Relaxed structures from a DFT study of the fcc Rh(111) / 7.1 N atoms per nm² / fcc Rh(111) junction

They can include metastable forms and reference structures, such as a clean host or a free molecule. Learned potentials proposed many of the starting structures, and made any amorphous part.

The stack (N4Rh90), relaxed in r2SCAN under constraints:
94
Lattice="8.0626 0 0 -4.0313 6.9825 0 0 0 34" pbc="T T F"
Rh 0 1.552 6.5
Rh 2.688 1.552 6.5
Rh 5.375 1.552 6.5
Rh -1.344 3.879 6.5
Rh 1.344 3.879 6.5
Rh 4.031 3.879 6.5
Rh -2.688 6.207 6.5
Rh 0 6.207 6.5
Rh 2.688 6.207 6.5
Rh 1.344 0.776 8.694
Rh 4.031 0.776 8.694
Rh 6.719 0.776 8.694
Rh 0 3.103 8.694
Rh 2.688 3.103 8.694
Rh 5.375 3.103 8.694
Rh -1.344 5.431 8.694
Rh 1.344 5.431 8.694
Rh 4.031 5.431 8.694
Rh -1.34 2.329 10.873
Rh 1.35 2.327 10.852
Rh 4.03 2.328 10.867
Rh -2.686 4.667 10.864
Rh -0.008 4.661 10.86
Rh 2.697 4.656 10.851
Rh -4.028 6.977 10.867
Rh -1.346 6.975 10.869
Rh 1.338 6.981 10.869
Rh 5.365 1.555 13.043
Rh 1.344 3.892 13.012
Rh 4.03 3.886 13.041
Rh 2.682 6.195 13.03
Rh 0.009 1.533 13.051
Rh 2.676 1.537 13.06
Rh -1.351 3.895 13.054
Rh -2.681 6.21 13.112
Rh -0.007 6.206 13.079
Rh 0.013 3.082 15.167
Rh 2.673 3.084 15.177
Rh 3.925 0.708 15.348
Rh 6.753 0.772 15.255
Rh 5.383 3.175 15.309
Rh 1.233 5.369 15.321
Rh 1.355 0.771 15.416
Rh 4.107 5.399 15.354
Rh -1.372 5.428 15.498
N 5.31 1.566 16.297
N 2.643 6.119 16.31
N -0.09 3.043 17.043
N 2.696 3.075 17.056
Rh -2.711 6.202 17.854
Rh -0.044 6.234 17.938
Rh -0.034 1.447 18.029
Rh 2.648 1.445 18.003
Rh 4.055 3.943 18.043
Rh -1.445 3.95 17.997
Rh 1.288 3.927 18.097
Rh 5.329 1.551 18.177
Rh 2.626 6.227 18.185
Rh -1.381 5.457 20.242
Rh 1.31 0.79 20.271
Rh 3.988 0.78 20.291
Rh 6.693 0.802 20.339
Rh -0.044 3.113 20.32
Rh 2.659 3.117 20.308
Rh 5.344 3.126 20.31
Rh 1.288 5.448 20.3
Rh 4.013 5.452 20.297
Rh 2.645 0.014 22.483
Rh 5.335 0.026 22.499
Rh 8.036 0.017 22.49
Rh 1.31 2.343 22.483
Rh 3.995 2.345 22.484
Rh 6.68 2.357 22.499
Rh -0.043 4.677 22.484
Rh 2.651 4.68 22.478
Rh 5.348 4.683 22.487
Rh -0.037 1.572 24.657
Rh 2.651 1.572 24.657
Rh 5.338 1.572 24.657
Rh -1.381 3.899 24.657
Rh 1.307 3.899 24.657
Rh 3.995 3.899 24.657
Rh -2.724 6.227 24.657
Rh -0.037 6.227 24.657
Rh 2.651 6.227 24.657
Rh 1.307 0.796 26.851
Rh 3.995 0.796 26.851
Rh 6.682 0.796 26.851
Rh -0.037 3.123 26.851
Rh 2.651 3.123 26.851
Rh 5.338 3.123 26.851
Rh -1.381 5.451 26.851
Rh 1.307 5.451 26.851
Rh 3.995 5.451 26.851

The stack (N4Rh90), relaxed in r2SCAN under constraints:
94
Lattice="8.0626 0 0 -4.0313 6.9825 0 0 0 34" pbc="T T F"
Rh 0 1.552 6.5
Rh 2.688 1.552 6.5
Rh 5.375 1.552 6.5
Rh -1.344 3.879 6.5
Rh 1.344 3.879 6.5
Rh 4.031 3.879 6.5
Rh -2.688 6.207 6.5
Rh 0 6.207 6.5
Rh 2.688 6.207 6.5
Rh 1.344 0.776 8.694
Rh 4.031 0.776 8.694
Rh 6.719 0.776 8.694
Rh 0 3.103 8.694
Rh 2.688 3.103 8.694
Rh 5.375 3.103 8.694
Rh -1.344 5.431 8.694
Rh 1.344 5.431 8.694
Rh 4.031 5.431 8.694
Rh 5.371 0.002 10.844
Rh 4.035 2.32 10.836
Rh 1.346 2.323 10.871
Rh 6.713 2.321 10.877
Rh -2.687 4.659 10.859
Rh -0.006 4.663 10.87
Rh 2.693 4.66 10.863
Rh -1.336 6.975 10.875
Rh 4.027 6.978 10.872
Rh 1.341 3.904 13.045
Rh 4.041 3.874 13.021
Rh -2.682 6.206 13.05
Rh 0 1.541 13.068
Rh 2.699 1.538 13.059
Rh 5.362 1.545 13.074
Rh -1.358 3.887 13.059
Rh 0.006 6.214 13.112
Rh 2.672 6.207 13.061
Rh 0.016 3.111 15.179
Rh 2.679 3.103 15.154
Rh 6.636 0.788 15.341
Rh 5.372 3.003 15.334
Rh 3.991 5.414 15.29
Rh 1.452 0.822 15.354
Rh 4.051 0.767 15.405
Rh 1.327 5.42 15.364
Rh -1.241 5.484 15.385
N 0.029 0.074 16.32
N -2.63 4.618 16.318
N 2.764 3.151 17.028
N -0.024 3.116 17.052
Rh 1.349 6.973 17.78
Rh -1.313 6.938 17.891
Rh 4.122 2.239 17.974
Rh 6.678 2.246 18.034
Rh 0.024 4.75 17.99
Rh 2.709 4.752 18.004
Rh 1.39 2.263 18.079
Rh -2.659 4.639 18.192
Rh -3.988 6.948 18.191
Rh 4.056 0.732 20.219
Rh 1.389 0.742 20.289
Rh 6.721 0.739 20.287
Rh 0.017 3.073 20.293
Rh 2.718 3.077 20.306
Rh 5.392 3.062 20.304
Rh -1.312 5.413 20.285
Rh 1.364 5.4 20.254
Rh 4.041 5.389 20.333
Rh 0.023 1.511 22.467
Rh 2.717 1.513 22.471
Rh 5.388 1.507 22.476
Rh -1.321 3.844 22.474
Rh 1.364 3.848 22.47
Rh 4.056 3.833 22.489
Rh -2.66 6.165 22.488
Rh 0.03 6.176 22.471
Rh 2.699 6.173 22.48
Rh -1.321 2.291 24.645
Rh 1.367 2.291 24.645
Rh 4.055 2.291 24.645
Rh -2.664 4.618 24.645
Rh 0.023 4.618 24.645
Rh 2.711 4.618 24.645
Rh -4.008 6.946 24.645
Rh -1.321 6.946 24.645
Rh 1.367 6.946 24.645
Rh 1.367 0.739 26.839
Rh 4.055 0.739 26.839
Rh 6.742 0.739 26.839
Rh 0.023 3.067 26.839
Rh 2.711 3.067 26.839
Rh 5.398 3.067 26.839
Rh -1.321 5.394 26.839
Rh 1.367 5.394 26.839
Rh 4.055 5.394 26.839

The stack (N4Rh90), relaxed in r2SCAN under constraints:
94
Lattice="8.0626 0 0 -4.0313 6.9825 0 0 0 34" pbc="T T F"
Rh 0 1.552 6.5
Rh 2.688 1.552 6.5
Rh 5.375 1.552 6.5
Rh -1.344 3.879 6.5
Rh 1.344 3.879 6.5
Rh 4.031 3.879 6.5
Rh -2.688 6.207 6.5
Rh 0 6.207 6.5
Rh 2.688 6.207 6.5
Rh 1.344 0.776 8.694
Rh 4.031 0.776 8.694
Rh 6.719 0.776 8.694
Rh 0 3.103 8.694
Rh 2.688 3.103 8.694
Rh 5.375 3.103 8.694
Rh -1.344 5.431 8.694
Rh 1.344 5.431 8.694
Rh 4.031 5.431 8.694
Rh -0.001 0 10.864
Rh 5.372 0.002 10.876
Rh 1.342 2.328 10.864
Rh 4.04 2.328 10.859
Rh 6.711 2.328 10.867
Rh -2.679 4.649 10.85
Rh -0.005 4.661 10.867
Rh 2.687 4.654 10.863
Rh -1.34 6.974 10.858
Rh 2.712 1.538 13.026
Rh -0.013 1.557 13.049
Rh 1.333 3.888 13.049
Rh 4.04 3.884 13.033
Rh -2.687 6.196 13.033
Rh 2.688 6.206 13.05
Rh 5.362 1.543 13.095
Rh -1.351 3.883 13.06
Rh 0.001 6.222 13.096
Rh 1.351 0.787 15.157
Rh 2.682 3.091 15.157
Rh 6.699 0.834 15.326
Rh 0.036 3.082 15.317
Rh 1.282 5.417 15.327
Rh 4.099 5.391 15.307
Rh 5.293 3.039 15.364
Rh -1.33 5.534 15.362
Rh 4.006 0.79 15.58
N -1.364 3.892 16.304
N 2.709 6.193 16.292
N 1.259 0.768 17.027
N 2.653 3.183 17.027
Rh 2.742 1.522 18.027
Rh 5.376 1.532 17.952
Rh -0.109 1.608 18
Rh 1.241 3.947 17.999
Rh 4.082 3.919 18.031
Rh -2.695 6.145 18.032
Rh 0.018 6.218 17.953
Rh -1.378 3.901 18.185
Rh 2.654 6.227 18.162
Rh 5.335 0.026 20.259
Rh 8.051 0.017 20.292
Rh 1.319 2.343 20.286
Rh 4.029 2.344 20.279
Rh 6.69 2.329 20.287
Rh -0.014 4.682 20.286
Rh 2.668 4.659 20.292
Rh 5.357 4.668 20.323
Rh -1.358 6.981 20.281
Rh 1.331 0.79 22.476
Rh 4.002 0.793 22.475
Rh 6.695 0.786 22.476
Rh -0.025 3.119 22.474
Rh 2.669 3.108 22.475
Rh 5.353 3.117 22.512
Rh -1.366 5.444 22.512
Rh 1.324 5.448 22.477
Rh 4.006 5.446 22.483
Rh -0.022 1.566 24.653
Rh 2.666 1.566 24.653
Rh 5.353 1.566 24.653
Rh -1.366 3.893 24.653
Rh 1.322 3.893 24.653
Rh 4.009 3.893 24.653
Rh -2.71 6.221 24.653
Rh -0.022 6.221 24.653
Rh 2.666 6.221 24.653
Rh 2.666 0.014 26.848
Rh 5.353 0.014 26.848
Rh 8.041 0.014 26.848
Rh 1.322 2.342 26.848
Rh 4.009 2.342 26.848
Rh 6.697 2.342 26.848
Rh -0.022 4.669 26.848
Rh 2.666 4.669 26.848
Rh 5.353 4.669 26.848

The stack (N4Rh90), relaxed in r2SCAN under constraints:
94
Lattice="8.0626 0 0 -4.0313 6.9825 0 0 0 34" pbc="T T F"
Rh 0 1.552 6.5
Rh 2.688 1.552 6.5
Rh 5.375 1.552 6.5
Rh -1.344 3.879 6.5
Rh 1.344 3.879 6.5
Rh 4.031 3.879 6.5
Rh -2.688 6.207 6.5
Rh 0 6.207 6.5
Rh 2.688 6.207 6.5
Rh 1.344 0.776 8.694
Rh 4.031 0.776 8.694
Rh 6.719 0.776 8.694
Rh 0 3.103 8.694
Rh 2.688 3.103 8.694
Rh 5.375 3.103 8.694
Rh -1.344 5.431 8.694
Rh 1.344 5.431 8.694
Rh 4.031 5.431 8.694
Rh 2.693 0.006 10.859
Rh 5.375 0.009 10.851
Rh 8.058 0.006 10.859
Rh 1.344 2.324 10.874
Rh 4.029 2.321 10.866
Rh 6.721 2.321 10.866
Rh -2.688 4.655 10.865
Rh 0 4.655 10.864
Rh 2.688 4.655 10.864
Rh -1.34 3.867 13.048
Rh 4.028 3.867 13.048
Rh -2.688 6.234 13.031
Rh 0.007 6.213 13.033
Rh 2.681 6.213 13.033
Rh 0.015 1.548 13.093
Rh 2.672 1.548 13.093
Rh 5.375 1.545 13.057
Rh 1.344 3.882 13.052
Rh -1.358 5.427 15.173
Rh 4.045 5.427 15.173
Rh 3.936 0.734 15.347
Rh 6.814 0.734 15.347
Rh -0.04 3.058 15.328
Rh 2.727 3.058 15.328
Rh 5.375 3.143 15.299
Rh 1.344 5.502 15.306
Rh 1.344 0.741 15.547
N 5.375 1.527 16.29
N 1.344 3.904 16.305
N -1.293 5.379 17.048
N 3.98 5.379 17.048
Rh 0.021 1.586 17.927
Rh 2.666 1.586 17.927
Rh -1.332 3.788 18.043
Rh 4.019 3.788 18.043
Rh -2.688 6.288 18.051
Rh 0.049 6.253 18.057
Rh 2.638 6.253 18.057
Rh 5.375 1.547 18.164
Rh 1.343 3.863 18.186
Rh 1.343 0.806 20.261
Rh 4.008 0.788 20.301
Rh 6.741 0.787 20.301
Rh -0.012 3.104 20.311
Rh 2.698 3.104 20.311
Rh 5.375 3.13 20.323
Rh -1.343 5.441 20.323
Rh 1.343 5.444 20.315
Rh 4.03 5.441 20.323
Rh 0.008 0.017 22.492
Rh 2.679 0.017 22.492
Rh 5.375 0.022 22.49
Rh -1.349 2.338 22.503
Rh 1.343 2.345 22.501
Rh 4.036 2.338 22.503
Rh -2.688 4.674 22.504
Rh 0.001 4.668 22.497
Rh 2.686 4.668 22.497
Rh 0 1.566 24.667
Rh 2.687 1.566 24.667
Rh 5.375 1.566 24.667
Rh -1.344 3.894 24.667
Rh 1.343 3.894 24.667
Rh 4.031 3.894 24.667
Rh -2.688 6.221 24.667
Rh 0 6.221 24.667
Rh 2.687 6.221 24.667
Rh 1.343 0.79 26.861
Rh 4.031 0.79 26.861
Rh 6.718 0.79 26.861
Rh 0 3.118 26.861
Rh 2.687 3.118 26.861
Rh 5.375 3.118 26.861
Rh -1.344 5.445 26.861
Rh 1.343 5.445 26.861
Rh 4.031 5.445 26.861

The stack (N4Rh90), relaxed in r2SCAN under constraints:
94
Lattice="8.0626 0 0 -4.0313 6.9825 0 0 0 34" pbc="T T F"
Rh 0 1.552 6.5
Rh 2.688 1.552 6.5
Rh 5.375 1.552 6.5
Rh -1.344 3.879 6.5
Rh 1.344 3.879 6.5
Rh 4.031 3.879 6.5
Rh -2.688 6.207 6.5
Rh 0 6.207 6.5
Rh 2.688 6.207 6.5
Rh 1.344 0.776 8.694
Rh 4.031 0.776 8.694
Rh 6.719 0.776 8.694
Rh 0 3.103 8.694
Rh 2.688 3.103 8.694
Rh 5.375 3.103 8.694
Rh -1.344 5.431 8.694
Rh 1.344 5.431 8.694
Rh 4.031 5.431 8.694
Rh 0 0 10.878
Rh -1.342 2.327 10.877
Rh 1.342 2.327 10.877
Rh 4.031 2.313 10.854
Rh -2.675 4.661 10.854
Rh 0 4.667 10.86
Rh 2.675 4.661 10.853
Rh -1.334 6.976 10.861
Rh 1.334 6.976 10.861
Rh 4.031 3.879 12.978
Rh 2.698 1.537 13.054
Rh 5.365 1.537 13.054
Rh 0 1.552 13.081
Rh -1.336 3.895 13.056
Rh 1.336 3.895 13.056
Rh -2.668 6.206 13.055
Rh 0 6.208 13.138
Rh 2.669 6.205 13.055
Rh 2.698 3.108 15.149
Rh 5.364 3.109 15.15
Rh 4.031 5.419 15.148
Rh 1.43 0.726 15.321
Rh 6.633 0.726 15.32
Rh 0 3.203 15.323
Rh 4.031 0.756 15.444
Rh -1.326 5.441 15.446
Rh 1.326 5.441 15.446
N 0 1.552 16.26
N 2.63 3.073 17.022
N 5.428 3.073 17.022
N 4.029 5.496 17.021
Rh -0.003 6.21 17.844
Rh 2.696 1.471 18.012
Rh 5.361 1.471 18.012
Rh -1.28 3.934 18.011
Rh 1.274 3.933 18.009
Rh -2.613 6.241 18.013
Rh 2.608 6.241 18.012
Rh -0.003 1.554 18.151
Rh 4.029 3.881 18.179
Rh 1.345 0.774 20.304
Rh 4.028 0.775 20.27
Rh 6.712 0.774 20.304
Rh -0.003 3.11 20.302
Rh 2.669 3.096 20.336
Rh 5.388 3.096 20.336
Rh -1.345 5.432 20.27
Rh 1.339 5.432 20.269
Rh 4.028 5.45 20.337
Rh -0.003 0.012 22.503
Rh -1.339 2.323 22.502
Rh 1.333 2.323 22.502
Rh 4.028 2.323 22.487
Rh -2.686 4.659 22.488
Rh -0.003 4.664 22.484
Rh 2.68 4.659 22.487
Rh -1.339 6.979 22.484
Rh 1.333 6.979 22.484
Rh -0.003 1.552 24.661
Rh 2.685 1.552 24.661
Rh 5.372 1.552 24.661
Rh -1.347 3.88 24.661
Rh 1.341 3.88 24.661
Rh 4.029 3.88 24.661
Rh -2.69 6.207 24.661
Rh -0.003 6.207 24.661
Rh 2.685 6.207 24.661
Rh 1.341 0.777 26.855
Rh 4.029 0.777 26.855
Rh 6.716 0.777 26.855
Rh -0.003 3.104 26.855
Rh 2.685 3.104 26.855
Rh 5.372 3.104 26.855
Rh -1.347 5.432 26.855
Rh 1.341 5.432 26.855
Rh 4.029 5.432 26.855

The stack (N4Rh90), relaxed in r2SCAN under constraints:
94
Lattice="8.0626 0 0 -4.0313 6.9825 0 0 0 34" pbc="T T F"
Rh 0 1.552 6.5
Rh 2.688 1.552 6.5
Rh 5.375 1.552 6.5
Rh -1.344 3.879 6.5
Rh 1.344 3.879 6.5
Rh 4.031 3.879 6.5
Rh -2.688 6.207 6.5
Rh 0 6.207 6.5
Rh 2.688 6.207 6.5
Rh 1.344 0.776 8.694
Rh 4.031 0.776 8.694
Rh 6.719 0.776 8.694
Rh 0 3.103 8.694
Rh 2.688 3.103 8.694
Rh 5.375 3.103 8.694
Rh -1.344 5.431 8.694
Rh 1.344 5.431 8.694
Rh 4.031 5.431 8.694
Rh -1.336 2.332 10.851
Rh 1.336 2.332 10.851
Rh 4.031 2.334 10.869
Rh 0 4.644 10.85
Rh 2.697 4.66 10.871
Rh 5.366 4.66 10.871
Rh -1.349 6.978 10.869
Rh 1.35 6.978 10.869
Rh 4.031 6.972 10.871
Rh 0 1.543 13.045
Rh 2.673 1.559 13.02
Rh 5.391 1.559 13.021
Rh -1.35 3.883 13.043
Rh 1.35 3.883 13.043
Rh 0 6.189 13.019
Rh 4.032 3.883 13.094
Rh -2.691 6.205 13.094
Rh 2.691 6.205 13.094
Rh 4.031 0.775 15.173
Rh 0 3.102 15.17
Rh 2.698 3.189 15.349
Rh 5.365 3.188 15.349
Rh -1.424 5.395 15.349
Rh 1.424 5.395 15.35
Rh 1.273 0.721 15.351
Rh 6.789 0.721 15.352
Rh 4.031 5.427 15.59
N 2.634 1.581 16.329
N 5.428 1.581 16.33
N 0 6.145 16.33
N -0.002 3.106 17.055
Rh -0.002 1.453 17.986
Rh -1.433 3.932 17.986
Rh 1.429 3.932 17.987
Rh 4.029 3.897 17.973
Rh -2.704 6.201 17.969
Rh 2.7 6.201 17.969
Rh 2.699 1.546 18.199
Rh 5.36 1.546 18.2
Rh -0.002 6.224 18.2
Rh 2.693 4.662 20.241
Rh 5.366 4.662 20.241
Rh 4.029 6.977 20.24
Rh -1.327 2.341 20.304
Rh 1.323 2.341 20.304
Rh 4.029 2.358 20.306
Rh -0.002 4.635 20.306
Rh -1.37 6.972 20.307
Rh 1.365 6.972 20.308
Rh 1.331 0.776 22.479
Rh 4.029 0.777 22.484
Rh 6.727 0.776 22.479
Rh -0.002 3.105 22.508
Rh 2.682 3.115 22.479
Rh 5.376 3.115 22.478
Rh -1.353 5.424 22.479
Rh 1.349 5.424 22.479
Rh 4.029 5.433 22.5
Rh -0.002 1.554 24.654
Rh 2.685 1.554 24.654
Rh 5.373 1.554 24.654
Rh -1.346 3.882 24.654
Rh 1.342 3.882 24.654
Rh 4.029 3.882 24.654
Rh -2.69 6.209 24.654
Rh -0.002 6.209 24.654
Rh 2.685 6.209 24.654
Rh -0.002 0.002 26.848
Rh 2.685 0.002 26.848
Rh 5.373 0.002 26.848
Rh -1.346 2.33 26.848
Rh 1.342 2.33 26.848
Rh 4.029 2.33 26.848
Rh -2.69 4.657 26.848
Rh -0.002 4.657 26.848
Rh 2.685 4.657 26.848

The stack (N4Rh90), relaxed in r2SCAN under constraints:
94
Lattice="8.0626 0 0 -4.0313 6.9825 0 0 0 34" pbc="T T F"
Rh 0 1.552 6.5
Rh 2.688 1.552 6.5
Rh 5.375 1.552 6.5
Rh -1.344 3.879 6.5
Rh 1.344 3.879 6.5
Rh 4.031 3.879 6.5
Rh -2.688 6.207 6.5
Rh 0 6.207 6.5
Rh 2.688 6.207 6.5
Rh 1.344 0.776 8.694
Rh 4.031 0.776 8.694
Rh 6.719 0.776 8.694
Rh 0 3.103 8.694
Rh 2.688 3.103 8.694
Rh 5.375 3.103 8.694
Rh -1.344 5.431 8.694
Rh 1.344 5.431 8.694
Rh 4.031 5.431 8.694
Rh 0.008 4.659 10.839
Rh 2.68 4.659 10.839
Rh 1.344 6.971 10.838
Rh 1.344 2.333 10.883
Rh 4.033 2.328 10.868
Rh 6.717 2.328 10.868
Rh 5.375 4.652 10.869
Rh -1.34 6.98 10.882
Rh 4.027 6.98 10.882
Rh 5.375 1.529 13.02
Rh -1.323 3.89 13.022
Rh 4.01 3.89 13.022
Rh -0.007 1.556 13.079
Rh 2.695 1.556 13.079
Rh 1.344 3.894 13.081
Rh -2.688 6.199 13.079
Rh 0.012 6.2 13.079
Rh 2.675 6.2 13.079
Rh 1.344 0.776 15.221
Rh 5.375 3.103 15.191
Rh 4.043 0.689 15.354
Rh 6.707 0.689 15.354
Rh 0.07 3.157 15.355
Rh 2.617 3.157 15.355
Rh 1.344 5.432 15.401
Rh -1.263 5.464 15.354
Rh 3.951 5.464 15.354
N -1.29 2.296 16.344
N 3.977 2.296 16.343
N -2.688 4.717 16.344
N 1.343 0.774 17.106
Rh 0.019 4.664 17.843
Rh 2.668 4.664 17.843
Rh 1.343 6.959 17.848
Rh 1.343 2.432 18.029
Rh -1.252 6.927 18.031
Rh 3.939 6.927 18.031
Rh 4.043 2.331 18.213
Rh 6.706 2.331 18.213
Rh 5.375 4.64 18.214
Rh 1.343 5.43 20.191
Rh 1.343 0.774 20.267
Rh 4.042 0.756 20.295
Rh 6.708 0.756 20.295
Rh 0.009 3.119 20.293
Rh 2.678 3.119 20.293
Rh -1.323 5.428 20.294
Rh 4.009 5.428 20.294
Rh 5.375 3.102 20.374
Rh 0.002 1.549 22.472
Rh 2.685 1.549 22.472
Rh 5.375 1.534 22.494
Rh -1.331 3.883 22.495
Rh 1.343 3.889 22.487
Rh 4.017 3.883 22.495
Rh -2.688 6.205 22.471
Rh 0.01 6.197 22.486
Rh 2.677 6.197 22.486
Rh 1.343 2.325 24.653
Rh 4.031 2.325 24.653
Rh 6.719 2.325 24.653
Rh 0 4.653 24.653
Rh 2.687 4.653 24.653
Rh 5.375 4.653 24.653
Rh -1.344 6.98 24.653
Rh 1.343 6.98 24.653
Rh 4.031 6.98 24.653
Rh 1.343 0.773 26.847
Rh 4.031 0.773 26.847
Rh 6.719 0.773 26.847
Rh 0 3.101 26.847
Rh 2.687 3.101 26.847
Rh 5.375 3.101 26.847
Rh -1.344 5.428 26.847
Rh 1.343 5.428 26.847
Rh 4.031 5.428 26.847

The stack (N4Rh90), relaxed in r2SCAN under constraints:
94
Lattice="8.0626 0 0 -4.0313 6.9825 0 0 0 34" pbc="T T F"
Rh 0 1.552 6.5
Rh 2.688 1.552 6.5
Rh 5.375 1.552 6.5
Rh -1.344 3.879 6.5
Rh 1.344 3.879 6.5
Rh 4.031 3.879 6.5
Rh -2.688 6.207 6.5
Rh 0 6.207 6.5
Rh 2.688 6.207 6.5
Rh 1.344 0.776 8.694
Rh 4.031 0.776 8.694
Rh 6.719 0.776 8.694
Rh 0 3.103 8.694
Rh 2.688 3.103 8.694
Rh 5.375 3.103 8.694
Rh -1.344 5.431 8.694
Rh 1.344 5.431 8.694
Rh 4.031 5.431 8.694
Rh -0.001 0 10.837
Rh 4.026 2.33 10.835
Rh 2.681 0.003 10.875
Rh -1.336 2.33 10.863
Rh 1.338 2.329 10.874
Rh 0.006 4.651 10.866
Rh 2.682 4.658 10.874
Rh 5.369 4.658 10.875
Rh 1.345 6.973 10.864
Rh 5.383 1.548 13.016
Rh 0.001 1.548 13.062
Rh 2.685 1.568 13.065
Rh -1.333 3.886 13.054
Rh 1.357 3.873 13.1
Rh 4.016 3.874 13.065
Rh -2.694 6.211 13.074
Rh 0 6.195 13.054
Rh 2.692 6.208 13.061
Rh 4.04 0.794 15.157
Rh 5.365 3.087 15.157
Rh 1.425 0.843 15.343
Rh 6.67 0.804 15.303
Rh 4.014 5.328 15.341
Rh -1.419 5.474 15.347
Rh 0.018 3.045 15.356
Rh 1.404 5.444 15.356
Rh 2.711 3.09 15.461
N -0.025 4.671 16.321
N -4.016 6.973 16.28
N 4.062 0.698 17.032
N 5.457 3.115 17.032
Rh 1.337 2.355 17.872
Rh 2.66 4.644 17.876
Rh -1.243 2.285 18.024
Rh 3.972 2.361 18.032
Rh -2.69 4.714 18.038
Rh 1.431 6.915 18.022
Rh -1.397 6.954 18.036
Rh 0.029 4.638 18.194
Rh -4.016 6.971 18.152
Rh 2.671 3.111 20.237
Rh 1.357 0.796 20.28
Rh 4.035 0.773 20.306
Rh 6.71 0.781 20.305
Rh 0.006 3.084 20.299
Rh 5.379 3.1 20.308
Rh -1.344 5.431 20.301
Rh 1.364 5.435 20.3
Rh 4.02 5.408 20.281
Rh 0.002 1.544 22.487
Rh 2.69 1.56 22.474
Rh 5.371 1.552 22.486
Rh -1.344 3.879 22.481
Rh 1.342 3.879 22.484
Rh 4.025 3.871 22.475
Rh -2.695 6.21 22.473
Rh 0 6.204 22.482
Rh 2.695 6.207 22.487
Rh 0 0 24.65
Rh 2.687 0 24.65
Rh 5.375 0 24.65
Rh -1.344 2.328 24.65
Rh 1.343 2.328 24.65
Rh 4.031 2.328 24.65
Rh -2.688 4.655 24.65
Rh 0 4.655 24.65
Rh 2.687 4.655 24.65
Rh 1.343 0.776 26.844
Rh 4.031 0.776 26.844
Rh 6.718 0.776 26.844
Rh 0 3.103 26.844
Rh 2.687 3.103 26.844
Rh 5.375 3.103 26.844
Rh -1.344 5.431 26.844
Rh 1.343 5.431 26.844
Rh 4.031 5.431 26.844

The stack (N4Rh90), relaxed in r2SCAN under constraints:
94
Lattice="8.0626 0 0 -4.0313 6.9825 0 0 0 34" pbc="T T F"
Rh 0 1.552 6.5
Rh 2.688 1.552 6.5
Rh 5.375 1.552 6.5
Rh -1.344 3.879 6.5
Rh 1.344 3.879 6.5
Rh 4.031 3.879 6.5
Rh -2.688 6.207 6.5
Rh 0 6.207 6.5
Rh 2.688 6.207 6.5
Rh 1.344 0.776 8.694
Rh 4.031 0.776 8.694
Rh 6.719 0.776 8.694
Rh 0 3.103 8.694
Rh 2.688 3.103 8.694
Rh 5.375 3.103 8.694
Rh -1.344 5.431 8.694
Rh 1.344 5.431 8.694
Rh 4.031 5.431 8.694
Rh 0 4.65 10.828
Rh 2.693 0.001 10.86
Rh 5.37 0.001 10.86
Rh -1.344 2.332 10.874
Rh 1.344 2.332 10.874
Rh 4.031 2.322 10.868
Rh -2.684 4.654 10.87
Rh 2.684 4.654 10.87
Rh 4.031 6.981 10.869
Rh 4.031 3.869 13.037
Rh 0 6.194 13.019
Rh 0 1.556 13.057
Rh 2.684 1.552 13.065
Rh 5.379 1.552 13.065
Rh -1.338 3.886 13.071
Rh 1.338 3.886 13.071
Rh -2.673 6.224 13.066
Rh 2.673 6.224 13.066
Rh 4.031 5.424 15.172
Rh 1.343 0.746 15.332
Rh 4.031 0.712 15.275
Rh 6.72 0.746 15.332
Rh 0 3.128 15.305
Rh 2.618 3.143 15.329
Rh 5.445 3.143 15.329
Rh -1.374 5.413 15.305
Rh 1.375 5.413 15.305
N 4.031 2.331 16.277
N 0 1.613 16.544
N 0 6.033 16.666
N 4.031 5.223 17.038
Rh 1.364 2.134 17.947
Rh 6.698 2.134 17.947
Rh 0 4.46 17.894
Rh -1.34 6.815 17.943
Rh 1.34 6.815 17.943
Rh 2.614 4.413 17.979
Rh 5.449 4.413 17.979
Rh 4.031 6.835 18.042
Rh 4.031 2.147 18.142
Rh 1.357 0.603 20.222
Rh 4.031 0.586 20.246
Rh 6.706 0.603 20.222
Rh 0 2.929 20.207
Rh 2.677 2.932 20.245
Rh 5.386 2.932 20.245
Rh -1.341 5.258 20.214
Rh 1.341 5.258 20.214
Rh 4.031 5.254 20.235
Rh 0 1.38 22.441
Rh 2.685 1.379 22.415
Rh 5.377 1.379 22.415
Rh -1.334 3.707 22.409
Rh 1.334 3.707 22.409
Rh 4.031 3.712 22.436
Rh -2.686 6.037 22.407
Rh 0 6.022 22.426
Rh 2.685 6.037 22.407
Rh 1.344 2.155 24.587
Rh 4.031 2.155 24.587
Rh 6.719 2.155 24.587
Rh 0 4.482 24.587
Rh 2.688 4.482 24.587
Rh 5.375 4.482 24.587
Rh -1.344 6.81 24.587
Rh 1.344 6.81 24.587
Rh 4.031 6.81 24.587
Rh 1.344 0.603 26.782
Rh 4.031 0.603 26.782
Rh 6.719 0.603 26.782
Rh 0 2.93 26.782
Rh 2.688 2.93 26.782
Rh 5.375 2.93 26.782
Rh -1.344 5.258 26.782
Rh 1.344 5.258 26.782
Rh 4.031 5.258 26.782
